Relaxed structures: amorphous SiO2/HfO2 with an oxide layer of 50% Ga and 50% Te

Each slab has the added oxide between SiO2 below and HfO2 above. Learned potentials melted, quenched and relaxed it. DFT then relaxed only its middle, for up to 12 steps.

A slab (Ga4Hf24O110Si24Te4), relaxed in r2SCAN:
166
Lattice="10.5 0 0 0 10.5 0 0 0 29" pbc="T T F"
O 3.696 0.195 5.059
O 1.957 2.213 5.096
O 0.95 10.071 5.145
O 6.264 9.827 5.259
O 7.103 7.134 5.432
O 8.821 9.131 5.442
Si 2.177 0.62 5.519
O 6.562 4.452 5.527
O 9.173 5.46 5.522
O 1.336 4.87 5.613
O 0.394 7.495 5.773
Si 5.102 0.3 5.915
O 3.919 3.954 5.871
Si 7.304 8.705 5.887
Si 10.387 9.056 5.929
O 5.554 1.892 6.035
Si 2.313 3.588 5.963
Si 7.601 5.665 5.969
Si 0.138 5.901 6.123
Si 5.445 3.518 6.329
O 2.238 0.575 7.127
O 4.855 10.169 7.399
O 2.057 3.175 7.51
O 6.982 8.707 7.5
O 10.259 9.547 7.472
O 7.612 5.646 7.591
O 0.058 5.784 7.738
O 5.776 3.847 7.919
Si 1.889 1.726 8.195
O 4.657 7.613 8.304
Si 5.565 8.991 8.265
O 0.335 1.472 8.591
Si 6.919 4.729 8.723
Si 10.296 10.442 8.801
O 8.545 4.05 8.996
Si 9.825 5.118 9.088
O 3.046 1.411 9.23
O 8.895 0.258 9.56
O 2.926 5.836 9.723
Si 3.792 7.24 9.717
O 5.716 9.64 9.722
O 0.683 9.599 9.799
O 0.611 4.52 9.92
O 9.167 6.317 10.039
O 3.002 8.627 9.983
O 6.71 5.326 10.212
Si 2.066 4.72 10.617
Si 3.091 1.639 10.81
O 2.74 3.234 10.872
Si 1.86 9.381 10.851
O 4.743 7.085 11.011
Si 5.648 0.042 11.063
Si 8.618 0.612 11.123
Si 7.933 6.102 11.074
O 7.03 0.778 11.23
O 4.606 1.274 11.256
O 2.232 0.388 11.43
O 7.222 7.471 11.584
O 9.055 2.122 11.7
O 1.359 8.381 11.987
Si 5.705 7.82 12.054
O 9.21 10.018 12.1
O 1.934 5.283 12.155
O 5.431 9.414 12.213
O 8.572 5.42 12.45
Ga 10.356 8.871 12.862
O 6.66 3.454 13.061
O 1.465 2.687 13.375
Te 8.39 2.753 13.386
O 4.092 3.957 13.404
O 5.404 7.254 13.533
O 9.314 7.656 13.694
Te 2.163 4.273 13.799
Si 8.936 6.136 13.926
O 7.522 1.21 14.009
Te 5.121 2.588 14.238
O 0.72 9.728 14.241
O 10.174 5.403 14.753
O 7.656 5.924 14.897
Si 4.995 7.568 15.035
Te 8.062 10.096 15.232
O 3.91 8.802 15.269
Hf 1.925 9.261 15.546
O 9.382 0.976 15.705
O 6.097 3.408 15.74
O 4.439 6.134 15.661
O 3.843 2.56 15.78
O 1.516 7.376 15.996
O 6.15 7.993 16.069
O 6.517 0.088 16.226
Ga 0.261 5.993 16.369
O 0.766 2.651 16.521
Hf 6.82 5.189 16.503
Si 0.138 1.191 16.713
Ga 3.019 6.464 16.749
O 8.918 9.031 16.653
O 1.287 0.053 16.877
O 8.35 4.127 17.073
O 1.825 5.143 17.153
Hf 5.298 9.322 17.415
Hf 4.931 2.598 17.476
O 4.397 0.586 17.777
Ga 1.604 3.451 17.934
O 9.918 6.536 17.915
O 3.663 7.801 17.856
O 7.057 6.555 18.053
O 9.956 1.247 18.223
O 6.841 1.939 18.349
O 5.627 4.43 18.268
Hf 8.494 8.064 18.285
O 3.154 2.695 18.527
Hf 8.663 2.927 18.595
O 6.875 9.369 18.669
O 0.149 3.912 19.025
Hf 3.256 0.761 19.644
O 9.548 9.066 19.55
O 1.887 9.63 19.634
Hf 6.566 5.599 19.744
O 4.516 9.525 19.706
Hf 6.665 0.542 19.808
Hf 10.18 5.697 19.816
Hf 3.21 7.986 19.816
Hf 0.035 0.162 19.88
O 8.219 4.324 19.89
O 1.429 6.807 20.206
O 8.422 6.796 20.23
O 8.498 1.354 20.278
O 1.491 1.578 20.313
O 5.013 1.601 20.312
O 4.939 6.813 20.271
O 3.212 0.32 21.93
O 6.717 0.32 21.93
O 10.215 0.319 21.931
O 3.22 5.571 21.93
O 6.721 5.57 21.927
O 10.217 5.569 21.929
O 3.22 2.847 22.13
O 6.722 2.849 22.127
O 10.22 2.848 22.128
O 3.219 8.099 22.124
O 6.718 8.098 22.122
O 10.22 8.097 22.124
Hf 1.469 1.736 22.416
Hf 4.972 1.738 22.415
Hf 8.47 1.735 22.416
Hf 1.469 6.987 22.411
Hf 4.968 6.986 22.41
Hf 8.469 6.986 22.409
Hf 3.221 4.322 23.517
Hf 6.722 4.325 23.514
Hf 10.22 4.322 23.516
Hf 3.218 9.573 23.515
Hf 6.718 9.57 23.514
Hf 10.217 9.572 23.515
O 1.466 0.367 23.889
O 4.966 0.368 23.886
O 8.467 0.368 23.891
O 1.469 3.175 23.944
O 4.973 3.178 23.941
O 8.47 3.179 23.941
O 1.47 5.617 23.885
O 4.972 5.618 23.884
O 8.469 5.621 23.887
O 1.468 8.427 23.937
O 4.969 8.426 23.938
O 8.466 8.427 23.934

A slab (Ga4Hf24O110Si24Te4), relaxed in r2SCAN:
166
Lattice="10.5 0 0 0 10.5 0 0 0 29" pbc="T T F"
O 8.274 3.358 5.005
O 6.327 1.685 5.086
O 5.627 4.313 5.32
O 10.084 5.055 5.414
O 4.597 10.316 5.446
O 1.891 0.118 5.545
Si 6.782 3.162 5.576
O 0.167 2.249 5.719
O 9.786 10.264 5.846
Si 9.652 3.538 5.861
O 1.067 7.062 5.867
O 9.02 7.674 5.886
O 7.184 9.766 5.948
Si 5.993 0.391 6.014
O 3.271 8.268 6.086
Si 0.534 0.724 6.248
O 3.303 5.57 6.161
Si 10.114 6.482 6.224
Si 3.222 9.884 6.166
Si 8.67 9.215 6.377
Si 4.653 4.762 6.586
Si 2.508 6.942 6.578
O 6.888 3.154 7.205
O 4.352 3.371 7.422
O 9.363 3.619 7.444
O 5.704 0.952 7.538
O 5.41 5.811 7.552
O 3.261 10.345 7.718
O 9.987 6.098 7.816
O 0.81 0.624 7.878
Si 5.638 2.513 8.011
O 8.748 9.251 7.998
O 2.224 7.022 8.171
Si 9.175 4.836 8.482
O 6.569 7.898 8.496
O 7.698 5.417 8.746
Si 2.168 0.381 8.768
Si 6.348 6.304 8.751
Si 7.751 8.836 9.211
O 2.74 1.672 9.503
O 5.651 2.869 9.569
Si 1.979 6.699 9.722
O 9.721 4.467 9.937
O 1.816 5.082 9.904
O 1.946 9.751 9.906
O 7.01 10.122 9.921
O 5.9 6.119 10.301
O 3.364 7.23 10.374
O 0.648 7.303 10.432
O 8.647 8.143 10.375
Si 0.615 4.358 10.726
O 0.867 2.768 10.883
Si 2.272 2.033 11.018
Si 5.061 2.796 11.072
Si 6.194 10.335 11.313
Si 9.96 7.981 11.364
O 5.124 9.13 11.422
O 5.457 1.278 11.473
O 3.491 2.978 11.457
Si 1.708 9.752 11.526
Si 4.007 7.952 11.663
O 0.135 9.454 11.747
O 5.596 4.08 11.891
Si 5.9 5.718 11.87
O 2.102 0.758 11.989
O 0.491 4.922 12.205
O 2.715 8.727 12.309
O 4.795 6.781 12.482
O 7.261 10.393 12.568
O 9.602 7.277 12.727
O 7.161 5.659 12.88
Te 8.464 1.362 13.017
O 7.197 2.534 13.737
Si 1.097 4.713 13.701
O 2.709 5.168 13.74
O 1.407 3.135 14.038
Ga 6.761 4.305 14.143
Te 3.396 3.479 14.387
O 7.574 8.127 14.469
O 9.1 0.642 14.554
Hf 8.988 6.62 14.587
O 0.153 5.507 14.668
O 5.096 4.599 14.87
Te 5.977 8.835 15.03
O 7.971 4.972 15.348
O 6.613 10.405 15.831
O 3.128 3.697 16.227
O 9.523 7.252 16.358
Hf 8.361 0.643 16.538
O 5.776 7.778 16.52
O 8.991 2.575 16.907
Ga 4.717 4.457 16.872
O 6.173 3.303 16.981
Ga 7.807 4.211 17.049
O 9.458 9.866 17.4
O 4.61 5.873 18.061
O 7.498 5.867 18.089
Hf 9.476 7.937 18.147
O 7.455 0.932 18.372
O 4.299 1.042 18.514
Hf 5.917 7.462 18.549
O 0.751 1.14 18.583
O 0.592 3.853 18.573
O 0.901 8.57 18.644
O 4.282 3.522 18.706
O 4.145 8.586 18.708
O 7.614 8.57 18.667
Te 2.573 2.214 18.835
Hf 9.666 2.47 18.897
O 7.826 3.505 18.918
Hf 5.999 2.323 18.972
Ga 2.511 7.875 19.151
O 9.639 6.271 19.638
O 2.465 6.184 19.811
Hf 4.296 5.03 20.038
Hf 7.81 5.176 20.05
Hf 0.713 5.058 20.101
Hf 0.619 10.207 20.064
Hf 4.326 10.195 20.103
Hf 7.712 10.166 20.054
O 5.998 6.242 20.23
O 2.541 0.983 20.32
O 9.391 0.969 20.261
O 6.01 0.927 20.434
O 2.487 3.696 20.5
O 5.962 8.927 20.512
O 9.482 8.982 20.492
O 5.959 3.718 20.552
O 9.552 3.806 20.613
O 2.473 9.033 20.621
O 0.737 4.884 22.206
O 4.239 4.888 22.207
O 7.73 4.888 22.208
O 0.737 10.133 22.201
O 4.238 10.136 22.203
O 7.729 10.137 22.203
O 0.74 2.357 22.397
O 4.242 2.36 22.403
O 7.74 2.361 22.401
O 0.739 7.606 22.399
O 4.24 7.609 22.403
O 7.738 7.609 22.401
Hf 2.49 3.473 22.688
Hf 5.99 3.477 22.692
Hf 9.49 3.472 22.689
Hf 2.491 8.722 22.686
Hf 5.989 8.726 22.689
Hf 9.49 8.721 22.685
Hf 0.74 0.885 23.784
Hf 4.241 0.886 23.788
Hf 7.739 0.887 23.787
Hf 0.74 6.136 23.789
Hf 4.241 6.137 23.793
Hf 7.738 6.138 23.792
O 2.489 2.032 24.214
O 5.991 2.034 24.215
O 9.491 2.033 24.213
O 2.49 4.842 24.162
O 5.987 4.844 24.17
O 9.488 4.842 24.16
O 2.489 7.284 24.216
O 5.991 7.285 24.217
O 9.49 7.284 24.214
O 2.489 10.091 24.157
O 5.988 10.093 24.164
O 9.487 10.091 24.154

A slab (Ga4Hf24O110Si24Te4), relaxed in r2SCAN:
166
Lattice="10.5 0 0 0 10.5 0 0 0 30" pbc="T T F"
O 10.432 10.447 5.389
O 2.629 0.649 5.49
O 0.204 5.222 5.487
O 7.85 9.579 5.512
O 2.8 4.302 5.607
O 0.784 2.546 5.667
O 5.471 4.987 5.719
O 8.093 5.905 5.678
O 9.876 7.841 5.84
O 6.049 7.687 5.871
O 5.212 10.276 5.886
Si 1.084 0.961 5.971
Si 1.238 4.073 6.068
Si 9.383 9.387 6.082
O 4.524 2.376 6.202
Si 6.55 6.152 6.185
Si 9.622 6.257 6.188
Si 4.257 4.004 6.302
Si 6.425 9.243 6.27
Si 4.026 0.804 6.358
O 1.032 0.646 7.558
O 1.184 4.244 7.68
O 9.28 9.691 7.687
O 6.723 6.075 7.779
O 9.85 6.064 7.806
O 3.598 0.367 7.892
O 4.113 4.438 7.859
O 6.734 9.429 7.872
Si 8.024 10.09 8.636
Si 2.177 0.593 8.681
O 7.815 1.216 8.726
Si 0.467 5.274 8.7
O 5.628 2.714 9.006
Si 6.287 6.488 9.228
Si 4.735 4.03 9.291
O 2.222 1.991 9.448
O 1.592 6.254 9.373
O 5.214 7.687 9.464
Si 6.849 1.999 9.839
O 2.01 9.944 9.804
O 10.387 4.385 9.931
O 5.639 5.189 9.927
O 7.67 6.804 9.976
O 7.92 9.527 10.135
O 3.626 3.832 10.456
O 6.14 0.942 10.837
O 7.621 3.11 10.759
Si 2.791 2.51 10.853
Si 1.897 6.654 10.927
O 10.2 10.081 10.939
Si 4.759 7.932 11.011
Si 1.203 9.575 11.172
O 3.46 6.971 11.278
O 1.088 7.977 11.282
O 4.458 9.472 11.341
Si 0.41 4.146 11.458
Si 8.79 9.542 11.499
Si 7.542 6.943 11.571
O 3.722 1.491 11.672
O 1.484 2.939 11.71
Si 4.972 0.443 11.835
O 1.265 5.48 11.869
O 6.022 7.449 11.948
O 8.696 7.978 12.027
Si 7.999 3.867 12.169
O 7.769 5.499 12.213
O 9.629 3.787 12.347
O 1.751 10.179 12.556
O 8.364 10.456 12.727
O 5.455 0.363 13.35
O 7.207 3.356 13.437
Te 2.595 3.222 14.532
Ga 8.607 10.023 14.459
O 0.953 8.461 14.584
Te 1.591 10.252 14.609
O 2.438 5.167 14.716
Te 4.016 6.283 14.702
Te 9.213 6.473 14.666
O 5.107 4.808 14.817
O 0.76 3.102 14.861
O 8.555 8.194 14.853
Si 5.694 0.438 14.988
O 10.233 0.368 15.1
O 5.598 2.004 15.387
Hf 6.76 3.57 15.39
O 7.144 10.347 15.436
O 7.822 5.611 15.635
O 4.505 10.02 15.583
O 8.39 2.576 15.749
O 3.056 2.542 16.145
O 10.124 6.519 16.302
Hf 10.176 2.247 16.37
O 3.782 6.769 16.444
Ga 0.686 8.176 16.464
O 1.971 9.689 16.501
Ga 3.706 9.783 17.213
O 6.917 4.201 17.641
O 9.934 8.856 17.648
O 1.097 1.599 17.73
O 9.495 3.908 17.757
O 9.175 1.062 17.88
O 4.17 4.261 17.894
Hf 8.211 5.841 17.852
O 1.608 7.474 17.879
O 7.349 7.772 17.941
O 6.686 0.707 17.996
O 1.669 4.38 17.982
Hf 2.936 2.625 18.238
Hf 2.956 5.964 18.223
Hf 8.087 9.76 18.225
O 3.876 0.774 18.293
O 4.384 8.569 18.373
Ga 8.227 2.628 18.574
O 9.704 6.156 19.173
Hf 5.786 7.673 19.35
Hf 0.285 4.334 19.439
Hf 5.572 4.296 19.405
Hf 0.345 8.004 19.384
Hf 0.207 0.882 19.464
Hf 5.525 1.016 19.536
O 4.49 6.126 19.505
O 7.088 5.879 19.695
O 6.84 2.61 19.76
O 4.337 2.681 19.834
O 9.304 9.757 19.841
O 1.673 2.569 19.929
O 9.637 2.59 19.9
O 1.669 6.099 19.9
O 1.47 9.634 19.909
O 6.621 9.595 19.894
O 5.751 7.779 21.407
O 0.495 4.421 21.527
O 5.693 4.585 21.515
O 0.509 0.807 21.613
O 0.437 7.777 21.552
O 2.997 7.849 21.637
O 5.809 0.884 21.694
O 3.075 4.388 21.696
O 3.014 0.732 21.782
Hf 2.174 2.595 21.924
Hf 1.968 6.05 21.943
Hf 7.001 9.544 21.93
O 8.27 4.088 21.986
Hf 1.886 9.546 22.007
Hf 7.21 5.915 22.113
O 8.245 7.94 22.157
O 8.32 0.456 22.582
Hf 7.122 2.393 23.072
Hf 4.484 7.822 23.051
Hf 9.848 4.274 23.17
Hf 4.604 4.523 23.205
Hf 9.907 7.615 23.208
Hf 4.536 0.636 23.304
Hf 10.081 0.936 23.303
O 0.845 2.599 23.45
O 3.761 2.6 23.374
O 0.654 6.026 23.512
O 3.341 6.14 23.541
O 5.833 6.352 23.488
O 5.78 9.359 23.5
O 8.714 5.966 23.631
O 3.23 9.483 23.613
O 0.253 9.511 23.656
O 8.932 2.546 24.012
O 6.293 3.879 23.992
O 6.062 1.327 24.312

A slab (Ga4Hf24O110Si24Te4), relaxed in r2SCAN:
166
Lattice="10.5 0 0 0 10.5 0 0 0 29" pbc="T T F"
O 8.019 7.15 5.077
O 6.321 9.27 5.182
O 5.318 6.712 5.328
O 8.17 0.663 5.532
O 4.869 4.063 5.469
O 5.598 1.404 5.704
O 0.346 6.641 5.724
Si 6.573 7.713 5.655
O 3.066 2.214 5.882
Si 6.651 0.181 5.969
O 2.818 5.676 5.975
O 0.367 1.914 6.12
Si 4.449 5.534 6.069
Si 9.285 6.987 6.115
Si 4.62 2.615 6.202
O 8.524 3.012 6.301
Si 9.27 1.555 6.397
O 1.88 10.378 6.447
Si 1.857 1.486 6.679
Si 1.638 6.504 6.726
O 9.398 8.479 6.767
O 8.886 5.684 6.997
O 2.342 7.92 7.045
O 6.735 7.722 7.274
Si 8.494 4.187 7.414
O 6.513 10.289 7.567
O 9.37 0.597 7.72
O 4.791 5.529 7.664
Si 1.972 9.331 7.68
O 4.869 2.918 7.803
Si 9.541 9.507 8.024
O 7.057 4.287 8.114
O 1.124 5.967 8.192
O 2.27 1.735 8.267
O 9.59 3.572 8.442
Si 6.81 8.898 8.384
Si 5.484 4.293 8.459
O 0.569 9.319 8.517
O 3.149 9.835 8.672
O 8.323 9.059 9.036
Si 2.818 0.779 9.462
O 5.79 8.469 9.527
Si 1.053 5.795 9.788
Si 10.022 3.457 10.018
O 5.257 4.402 10.022
O 0.962 4.197 10.107
O 10.238 6.571 10.31
O 4.027 1.377 10.394
O 2.397 6.377 10.442
O 1.653 0.612 10.568
O 10.027 1.94 10.585
Te 8.38 6.082 10.898
O 9.008 4.287 10.998
Si 5.346 8.433 11.067
O 6.84 2.724 11.336
O 4.333 9.605 11.365
Si 5.938 4.074 11.452
Si 0.616 1.284 11.634
O 4.575 7.117 11.572
Si 4.211 0.633 11.862
Si 2.977 6.854 11.867
O 6.712 8.59 11.942
O 6.828 5.308 11.959
O 8.064 0.511 12.149
Te 8.577 9.128 12.308
O 2.128 8.064 12.447
Si 6.99 1.642 12.522
O 4.721 3.73 12.467
O 8.772 6.982 12.504
O 0.984 2.575 12.559
O 0.307 10.494 12.619
O 5.533 0.998 12.693
O 3.023 0.654 12.928
O 2.931 5.634 12.937
Ga 1.949 9.679 13.16
Si 3.8 4.438 13.576
O 7.432 2.386 13.919
Si 1.161 3.053 14.104
O 7.994 9.019 14.139
O 2.777 3.398 14.294
Te 6.482 7.738 14.366
O 0.445 4.451 14.489
O 5.05 8.91 14.527
O 4.811 4.991 14.74
O 2.196 9.566 15.013
O 0.505 1.907 15.057
O 6.024 0.721 15.639
Ga 0.867 5.743 15.63
Te 6.726 2.442 15.687
Ga 1.321 0.477 15.755
O 10.007 6.828 16.026
Hf 4.222 10.173 15.986
O 2.945 1.275 16.138
O 2.551 6.344 16.122
O 6.702 7.644 16.22
Ga 3.962 5.173 16.302
O 8.437 2.549 16.466
O 3.975 3.71 17.413
O 3.81 8.779 17.39
O 0.626 0.156 17.47
O 8.121 0.356 17.777
Hf 9.633 1.617 17.843
O 0.958 5.448 17.839
O 7.945 5.525 17.824
O 4.643 6.123 17.82
O 4.544 0.688 17.861
Hf 9.723 6.713 17.949
Hf 2.995 2.05 18.04
O 1.044 2.654 17.978
Hf 6.544 7.029 18.098
Hf 2.593 7.194 18.195
O 0.728 8.052 18.406
O 8.364 8.046 18.607
O 6.008 8.62 19.143
O 9.441 3.109 19.244
O 6.142 3.396 19.202
Hf 4.511 4.555 19.343
Hf 1.071 9.806 19.346
Hf 4.446 9.848 19.318
Hf 0.902 4.177 19.369
Hf 7.838 4.335 19.447
Hf 7.75 9.863 19.359
O 2.617 0.656 19.678
O 2.847 3.364 19.666
O 2.784 8.624 19.669
O 9.769 0.335 19.77
O 9.751 5.653 19.83
O 2.773 5.908 19.761
O 6.169 0.493 19.934
O 6.25 5.877 19.859
O 0.962 4.644 21.484
O 4.458 4.646 21.487
O 7.967 4.648 21.486
O 0.958 9.895 21.479
O 4.468 9.896 21.48
O 7.962 9.898 21.479
O 0.966 1.923 21.667
O 4.461 1.924 21.673
O 7.964 1.923 21.673
O 0.963 7.169 21.677
O 4.463 7.172 21.675
O 7.961 7.172 21.675
Hf 2.712 0.806 21.958
Hf 6.212 0.806 21.961
Hf 9.714 0.804 21.96
Hf 2.712 6.053 21.97
Hf 6.211 6.056 21.966
Hf 9.712 6.053 21.969
Hf 0.965 3.388 23.065
Hf 4.462 3.389 23.068
Hf 7.965 3.389 23.066
Hf 0.962 8.639 23.064
Hf 4.463 8.64 23.064
Hf 7.962 8.643 23.064
O 2.708 4.679 23.443
O 6.213 4.682 23.438
O 9.717 4.681 23.444
O 2.71 9.93 23.426
O 6.215 9.935 23.436
O 9.712 9.933 23.434
O 2.712 2.236 23.493
O 6.212 2.242 23.489
O 9.716 2.239 23.486
O 2.715 7.489 23.495
O 6.211 7.492 23.493
O 9.711 7.492 23.492

A slab (Ga4Hf24O110Si24Te4), relaxed in r2SCAN:
166
Lattice="10.5 0 0 0 10.5 0 0 0 30" pbc="T T F"
O 5.676 0.878 5.465
O 5.989 3.707 5.597
O 4.788 8.552 5.681
O 7.83 5.786 5.873
O 5.156 6.067 6.228
Si 5.959 2.256 6.348
O -0.001 6.681 6.32
Si 5.198 10.013 6.284
Si 6.423 5.077 6.374
O 2.629 6.923 6.36
Si 4.192 7.309 6.587
O 2.158 2.069 6.742
O 1.403 4.589 6.737
Si 8.938 6.659 6.728
O 8.448 8.192 6.721
O 8.978 0.225 6.956
O 7.445 2.252 6.971
O 3.774 10.405 6.954
Si 1.363 6.176 7.06
O 10.113 2.678 7.263
O 6.44 9.789 7.306
O 4.737 2.256 7.448
Si 1.163 3.161 7.423
Si 3.377 1.341 7.537
Si 8.029 9.513 7.513
Si 8.837 1.728 7.568
O 6.666 4.734 7.968
O 8.926 6.031 8.238
O 4.245 7.67 8.185
O 0.622 9.104 8.345
O 1.363 6.406 8.688
O 6.693 7.176 8.809
Si 7.486 5.762 8.922
O 2.813 1.052 9.035
O 1.645 3.34 8.979
O 8.263 9.516 9.124
O 8.643 1.626 9.176
Si 5.213 7.354 9.425
Te 1.786 9.063 9.692
Si 8.066 0.364 10.029
Si 2.575 2.445 9.951
O 4.845 5.904 10.02
O 3.955 3.297 10.055
Si 1.253 6.087 10.286
O 7.78 5.204 10.409
O 5.111 8.528 10.524
O 6.506 0.303 10.556
O 10.424 5.273 10.688
Si 4.045 4.744 10.795
O 2.528 5.307 10.943
O 1.201 7.599 10.875
O 0.912 10.271 10.894
O 8.9 0.449 11.387
O 1.954 2.286 11.415
Si 9.016 5.35 11.465
Si 5.991 9.538 11.452
O 7.273 8.728 11.993
Si 10.261 10.396 12.015
O 4.907 4.449 12.123
O 8.86 6.742 12.233
O 8.984 4.232 12.603
O 5.116 9.935 12.746
Si 8.522 8.165 12.836
O 9.878 9.031 12.772
Si 1.707 1.745 12.937
O 0.282 0.987 13.073
O 2.816 0.595 13.196
O 5.04 1.955 13.174
Si 5.308 3.524 13.377
Si 4.358 0.561 13.652
O 6.821 3.7 13.879
O 1.704 2.902 14.044
Si 8.391 4.025 14.109
O 8.15 8.152 14.415
O 4.347 4.098 14.538
O 9.216 2.767 14.721
O 8.507 5.301 15.085
O 4.447 0.23 15.218
Ga 0.456 3.047 15.335
Te 6.653 8.364 15.604
Te 8.77 0.938 16.335
Te 4.837 4.387 16.34
O 0.465 4.614 16.272
O 3.539 5.752 16.36
O 7.144 9.975 16.367
Ga 9.404 5.935 16.517
O 0.171 1.838 16.733
Ga 1.756 5.826 16.709
O 7.503 2.199 16.8
O 0.373 7.118 16.771
O 7.547 7.245 16.81
Ga 3.711 10.155 16.773
O 3.868 2.912 16.881
O 4 8.413 16.932
O 2.822 0.56 18.073
O 8.967 0.713 18.292
O 9.094 5.956 18.397
O 2.09 6.042 18.523
O 5.616 0.954 18.62
O 5.61 6.196 18.567
O 9.11 3.293 18.747
O 5.665 3.491 18.713
O 9.152 8.535 18.739
Hf 0.312 2.242 18.783
O 2.063 3.217 18.783
Hf 3.973 7.496 18.803
O 2.062 8.549 18.783
O 5.762 8.683 18.796
Hf 3.956 2.19 18.889
Hf 7.288 2.176 18.925
Hf 0.379 7.404 18.946
Hf 7.362 7.378 18.941
O 0.483 0.657 19.962
Hf 2.219 10.011 20.137
Hf 9.137 9.965 20.143
Hf 9.116 4.75 20.175
Hf 2.128 4.759 20.18
Hf 5.596 4.888 20.189
Hf 5.662 10.112 20.189
O 3.82 5.963 20.337
O 3.833 0.742 20.427
O 7.471 0.72 20.356
O 0.341 5.95 20.36
O 7.418 5.967 20.386
O 0.339 3.423 20.621
O 7.371 3.444 20.624
O 3.894 3.451 20.597
O 3.922 8.695 20.555
O 7.451 8.697 20.641
O 0.36 8.719 20.653
O 2.139 4.589 22.286
O 5.637 4.592 22.286
O 9.13 4.593 22.287
O 2.138 9.839 22.287
O 5.638 9.843 22.288
O 9.131 9.844 22.288
O 2.143 2.063 22.478
O 5.643 2.066 22.484
O 9.142 2.067 22.484
O 2.144 7.314 22.48
O 5.644 7.316 22.484
O 9.141 7.318 22.484
Hf 0.393 3.18 22.77
Hf 3.893 3.181 22.771
Hf 7.391 3.183 22.773
Hf 0.393 8.43 22.771
Hf 3.894 8.43 22.772
Hf 7.391 8.433 22.775
Hf 2.143 0.594 23.871
Hf 5.643 0.595 23.873
Hf 9.142 0.597 23.873
Hf 2.143 5.843 23.869
Hf 5.643 5.843 23.872
Hf 9.142 5.846 23.872
O 3.892 4.549 24.242
O 0.389 4.551 24.239
O 7.388 4.553 24.245
O 0.389 9.801 24.241
O 3.893 9.8 24.243
O 7.388 9.804 24.248
O 0.395 1.742 24.297
O 3.891 1.742 24.298
O 7.394 1.745 24.299
O 0.395 6.991 24.296
O 3.892 6.991 24.298
O 7.394 6.994 24.3
